Relaxed crystal structures

Li2Ca3S4 (R-3m), relaxed in r2SCAN:
{"group": "R-3m", "cell": {"a": 4.023, "c": 39.554}, "sites": [["Ca", "3a", 0, 0, 0], ["Ca", "6c", 0, 0, 0.4165], ["S", "6c", 0, 0, 0.2917], ["S", "6c", 0, 0, 0.125], ["Li", "6c", 0, 0, 0.1873]]}

Ca2MgS3 (P2/m), relaxed in r2SCAN:
{"group": "P2/m", "cell": {"a": 7.044, "b": 3.979, "c": 10.321, "beta": 106.35}, "sites": [["Mg", "2m", 0.8188, 0, 0.0637], ["Ca", "2m", 0.5916, 0, 0.329], ["Ca", "2n", 0.1031, 0.5, 0.3381], ["S", "2m", 0.1871, 0, 0.1711], ["S", "2n", 0.7099, 0.5, 0.168], ["S", "1c", 0, 0, 0.5], ["S", "1h", 0.5, 0.5, 0.5]]}

Li2Ca3S4 (C2/c), relaxed in r2SCAN:
{"group": "C2/c", "cell": {"a": 12.055, "b": 9.622, "c": 6.55, "beta": 89.62}, "sites": [["Ca", "8f", 0.1256, 0.1264, 0.5774], ["Ca", "4e", 0, 0.3958, 0.25], ["Li", "8f", 0.2972, 0.1309, 0.094], ["S", "8f", 0.1007, 0.1621, 0.0182], ["S", "8f", 0.3459, 0.0885, 0.4422]]}

Na2Ca3S4 (R-3m), relaxed in r2SCAN:
{"group": "R-3m", "cell": {"a": 4.162, "c": 41.021}, "sites": [["Ca", "3a", 0, 0, 0], ["Ca", "6c", 0, 0, 0.4117], ["S", "6c", 0, 0, 0.2942], ["S", "6c", 0, 0, 0.1174], ["Na", "6c", 0, 0, 0.1891]]}

Ca5S3Cl4 (C2/m), relaxed in r2SCAN:
{"group": "C2/m", "cell": {"a": 17.389, "b": 4.031, "c": 9.961, "beta": 110.14}, "sites": [["Ca", "2a", 0, 0, 0], ["Ca", "4i", 0.573, 0, 0.7127], ["Ca", "4i", 0.1342, 0, 0.3971], ["S", "2c", 0, 0, 0.5], ["S", "4i", 0.5652, 0, 0.2083], ["Cl", "4i", 0.1339, 0, 0.9031], ["Cl", "4i", 0.7036, 0, 0.6046]]}

Li2Ca3S4 (P63mc), relaxed in r2SCAN:
{"group": "P6_3mc", "cell": {"a": 4.004, "c": 26.715}, "sites": [["Ca", "2b", "1/3", "2/3", 0.5619], ["Ca", "2b", "1/3", "2/3", 0.1855], ["Ca", "2b", "1/3", "2/3", 0.3142], ["S", "2b", "1/3", "2/3", -0.0002], ["S", "2a", 0, 0, 0.1237], ["S", "2b", "1/3", "2/3", 0.7498], ["S", "2a", 0, 0, 0.3762], ["Li", "2a", 0, 0, 0.4685], ["Li", "2b", "1/3", "2/3", 0.9075]]}

CaMgS2 (Fd-3m), relaxed in r2SCAN:
{"group": "Fd-3m", "origin": 2, "cell": {"a": 10.903}, "sites": [["Mg", "16c", 0, 0, 0], ["Ca", "16d", 0.5, 0.5, 0.5], ["S", "32e", 0.2431, 0.2431, 0.2431]]}

Ca3S2F2 (R-3m), relaxed in r2SCAN:
{"group": "R-3m", "cell": {"a": 3.957, "c": 29.33}, "sites": [["Ca", "3a", 0, 0, 0], ["Ca", "6c", 0, 0, 0.2198], ["S", "6c", 0, 0, 0.39], ["F", "6c", 0, 0, 0.1405]]}

Ca3S2F2 (R-3m), relaxed in PBEsol:
{"group": "R-3m", "cell": {"a": 3.92, "c": 29.127}, "sites": [["Ca", "3a", 0, 0, 0], ["Ca", "6c", 0, 0, 0.22], ["S", "6c", 0, 0, 0.3897], ["F", "6c", 0, 0, 0.1403]]}

Ca3H2S2 (R-3m), relaxed in r2SCAN:
{"group": "R-3m", "cell": {"a": 3.976, "c": 29.146}, "sites": [["Ca", "3a", 0, 0, 0], ["Ca", "6c", 0, 0, 0.22], ["S", "6c", 0, 0, 0.3902], ["H", "6c", 0, 0, 0.1407]]}

Ca4S3F2 (R-3m), relaxed in r2SCAN:
{"group": "R-3m", "cell": {"a": 3.975, "c": 39.182}, "sites": [["S", "3a", 0, 0, 0], ["S", "6c", 0, 0, 0.4179], ["Ca", "6c", 0, 0, 0.291], ["Ca", "6c", 0, 0, 0.1271], ["F", "6c", 0, 0, 0.1862]]}
